Relaxed crystal structures

PdS2O7 (P21/c), relaxed in r2SCAN:
{"group": "P2_1/c", "cell": {"a": 5.074, "b": 12.904, "c": 9.432, "beta": 121.21}, "sites": [["Pd", "4e", 0.1271, 0.1505, 0.3311], ["S", "4e", 0.2791, 0.6885, 0.5834], ["S", "4e", 0.3703, 0.0227, 0.6953], ["O", "4e", 0.0066, 0.1817, 0.0749], ["O", "4e", 0.1945, 0.5166, 0.2663], ["O", "4e", 0.2202, 0.1092, 0.583], ["O", "4e", 0.251, 0.7483, 0.7054], ["O", "4e", 0.3167, 0.5676, 0.6463], ["O", "4e", 0.4466, 0.2114, 0.9222], ["O", "4e", 0.4806, 0.5565, 0.1304]]}

NiSO4 (Cmcm), relaxed in r2SCAN:
{"group": "Cmcm", "cell": {"a": 5.163, "b": 7.851, "c": 6.292}, "sites": [["Ni", "4a", 0, 0, 0], ["S", "4c", 0, 0.3514, 0.25], ["O", "8f", 0, 0.2512, 0.0554], ["O", "8g", 0.2356, 0.4651, 0.25]]}

Cr2(SO4)3 (R-3), relaxed in r2SCAN:
{"group": "R-3", "cell": {"a": 8.134, "c": 22.078}, "sites": [["Cr", "6c", 0, 0, 0.1516], ["Cr", "6c", 0, 0, 0.3561], ["S", "18f", 0.2883, -0.0023, 0.2493], ["O", "18f", 0.1402, 0.9137, 0.2017], ["O", "18f", 0.2061, 0.0088, 0.3074], ["O", "18f", 0.4377, 0.1909, 0.2333], ["O", "18f", 0.3702, 0.8733, 0.2556]]}

Mn2(SO4)3 (P-1), relaxed in r2SCAN:
{"group": "P-1", "cell": {"a": 9.169, "b": 8.743, "c": 8.668, "alpha": 55.4, "beta": 54.59, "gamma": 54.94}, "sites": [["Mn", "2i", 0.157, 0.151, 0.1483], ["Mn", "2i", 0.3528, 0.3588, 0.3531], ["S", "2i", 0.5393, 0.957, 0.2586], ["S", "2i", 0.2472, 0.5333, 0.9623], ["S", "2i", 0.9541, 0.2483, 0.5439], ["O", "2i", 0.3557, 0.9672, 0.3024], ["O", "2i", 0.288, 0.3319, 0.9791], ["O", "2i", 0.9772, 0.2838, 0.3423], ["O", "2i", 0.5164, 0.1133, 0.3016], ["O", "2i", 0.2987, 0.5034, 0.1152], ["O", "2i", 0.098, 0.286, 0.5272], ["O", "2i", 0.6682, 0.9887, 0.0427], ["O", "2i", 0.0446, 0.6575, 1.0023], ["O", "2i", 0.9694, 0.04, 0.68], ["O", "2i", 0.6403, 0.7592, 0.3816], ["O", "2i", 0.3743, 0.6184, 0.7623], ["O", "2i", 0.7565, 0.3836, 0.6274]]}

Mn2(SO4)3 (R-3), relaxed in r2SCAN:
{"group": "R-3", "cell": {"a": 8.078, "c": 23.015}, "sites": [["Mn", "6c", 0, 0, 0.1583], ["Mn", "6c", 0, 0, 0.3557], ["S", "18f", 0.3011, 1.0138, 0.2468], ["O", "18f", 0.1394, 0.9158, 0.2032], ["O", "18f", 0.229, 0.0463, 0.301], ["O", "18f", 0.4449, 0.2057, 0.2241], ["O", "18f", 0.3818, 0.8898, 0.2529]]}

Fe3O2(SO4)2 (P-1), relaxed in r2SCAN:
{"group": "P-1", "cell": {"a": 5.257, "b": 5.314, "c": 7.103, "alpha": 67.26, "beta": 70.61, "gamma": 87.74}, "sites": [["Fe", "1a", 0, 0, 0], ["Fe", "1c", 0, 0.5, 0], ["Fe", "1g", 0, 0.5, 0.5], ["S", "2i", 0.3744, 0.0896, 0.2739], ["O", "2i", 0.9619, 0.6353, 0.2218], ["O", "2i", 0.259, 0.1918, 0.0927], ["O", "2i", 0.6729, 0.168, 0.1768], ["O", "2i", 0.3285, 0.7913, 0.3776], ["O", "2i", 0.2552, 0.2192, 0.4259]]}

Mn3O2(SO4)2 (P-1), relaxed in r2SCAN:
{"group": "P-1", "cell": {"a": 5.213, "b": 5.517, "c": 7.239, "alpha": 65.26, "beta": 70.69, "gamma": 83.93}, "sites": [["Mn", "1a", 0, 0, 0], ["Mn", "1c", 0, 0.5, 0], ["Mn", "1g", 0, 0.5, 0.5], ["S", "2i", 0.3631, 0.0721, 0.2828], ["O", "2i", 0.9684, 0.6435, 0.2016], ["O", "2i", 0.2135, 0.1795, 0.1146], ["O", "2i", 0.6525, 0.1613, 0.1654], ["O", "2i", 0.3364, 0.7829, 0.3736], ["O", "2i", 0.2479, 0.1899, 0.4368]]}

Mn3O2(SO4)2 (P21/c), relaxed in r2SCAN:
{"group": "P2_1/c", "cell": {"a": 7.783, "b": 7.639, "c": 6.897, "beta": 118.31}, "sites": [["Mn", "2a", 0, 0, 0], ["Mn", "4e", 0.7251, 0.2371, 0.519], ["S", "4e", 0.2591, 0.1079, 0.7429], ["O", "4e", 0.7722, 0.1584, 0.7963], ["O", "4e", 0.8246, 1.0197, 0.1563], ["O", "4e", 0.438, 0.1841, 0.9162], ["O", "4e", 0.298, 0.0092, 0.584], ["O", "4e", 0.1086, 0.2591, 0.1337]]}

Mn2S6O21 (R3), relaxed in r2SCAN:
{"group": "R3", "cell": {"a": 8.639, "c": 20.696}, "sites": [["Mn", "3a", 0, 0, 0], ["Mn", "3a", 0, 0, 0.4992], ["S", "9b", 0.3096, 1.0056, 0.9215], ["S", "9b", 0.3081, 0.9762, 0.0576], ["O", "9b", 0.2066, 0.092, 0.9466], ["O", "9b", 0.108, 0.9038, 0.0541], ["O", "9b", 0.3475, 0.9214, -0.0138], ["O", "9b", 0.4826, 0.1474, 0.9018], ["O", "9b", 0.3376, 0.8604, 0.0991], ["O", "9b", 0.2141, 0.8591, 0.8793], ["O", "9b", 0.4129, 0.1631, 0.0656]]}

MnSO4 (Imma), relaxed in r2SCAN:
{"group": "Imma", "cell": {"a": 10.944, "b": 13.719, "c": 6.59}, "sites": [["Mn", "4b", 0.5, 0.5, 0], ["Mn", "8g", 0.25, 0.3661, 0.25], ["S", "4e", 0.5, 0.25, 0.1129], ["S", "8g", 0.25, 0.5736, 0.25], ["O", "8i", 0.3879, 0.25, 0.2463], ["O", "16j", 0.3562, 0.5046, 0.2222], ["O", "16j", 0.2315, 0.6334, 0.07], ["O", "8h", 0.5, 0.3395, 0.9929]]}

Mn5(SO4)6 (P-1), relaxed in r2SCAN:
{"group": "P-1", "cell": {"a": 8.753, "b": 9.077, "c": 8.873, "alpha": 54.52, "beta": 56.17, "gamma": 56.69}, "sites": [["Mn", "1a", 0, 0, 0], ["Mn", "2i", 0.1477, 0.1492, 0.1519], ["Mn", "2i", 0.3532, 0.3449, 0.3504], ["S", "2i", 0.5616, 0.9488, 0.2526], ["S", "2i", 0.2538, 0.5442, 0.9608], ["S", "2i", 0.9721, 0.247, 0.5525], ["O", "2i", 0.4184, 0.9842, 0.1891], ["O", "2i", 0.2005, 0.4146, 0.9664], ["O", "2i", 0.9892, 0.1881, 0.4204], ["O", "2i", 0.5472, 0.123, 0.2419], ["O", "2i", 0.2204, 0.5015, 0.1648], ["O", "2i", 0.1719, 0.2097, 0.5316], ["O", "2i", 0.7656, 0.8747, 0.1248], ["O", "2i", 0.1309, 0.747, 0.8848], ["O", "2i", 0.8963, 0.1158, 0.7641], ["O", "2i", 0.5248, 0.7977, 0.4584], ["O", "2i", 0.4627, 0.5171, 0.837], ["O", "2i", 0.8483, 0.4451, 0.5195]]}

Mn5(SO4)6 (P-1), relaxed in r2SCAN:
{"group": "P-1", "cell": {"a": 8.349, "b": 8.409, "c": 8.686, "alpha": 90.27, "beta": 118.05, "gamma": 118.21}, "sites": [["Mn", "1a", 0, 0, 0], ["Mn", "2i", 0.2868, 0.644, 0.9403], ["Mn", "2i", 0.2921, 0.1491, 0.4486], ["S", "2i", 0.1976, 0.7568, 0.227], ["S", "2i", 0.2048, 0.9413, 0.7541], ["S", "2i", 0.4836, 0.4544, 0.2354], ["O", "2i", 0.0176, 0.8941, 0.7705], ["O", "2i", 0.0472, 0.5843, 0.2395], ["O", "2i", 0.1389, 0.9012, 0.2252], ["O", "2i", 0.1578, 0.9627, 0.5739], ["O", "2i", 0.1782, 0.7324, 0.0465], ["O", "2i", 0.234, 0.7781, 0.7645], ["O", "2i", 0.3213, 0.4963, 0.1077], ["O", "2i", 0.3562, 0.2572, 0.2337], ["O", "2i", 0.3746, 0.5271, 0.8283], ["O", "2i", 0.3836, 0.4137, 0.5832], ["O", "2i", 0.3936, 0.1117, 0.9017], ["O", "2i", 0.418, 0.8325, 0.3766]]}

V2(SO4)3 (R-3), relaxed in r2SCAN:
{"group": "R-3", "cell": {"a": 8.252, "c": 22.329}, "sites": [["V", "6c", 0, 0, 0.1499], ["V", "6c", 0, 0, 0.3555], ["S", "18f", 0.2867, 0.9972, 0.2492], ["O", "18f", 0.14, 0.9172, 0.2027], ["O", "18f", 0.2067, 0.0112, 0.3067], ["O", "18f", 0.4358, 0.1868, 0.2329], ["O", "18f", 0.3634, 0.8715, 0.2559]]}
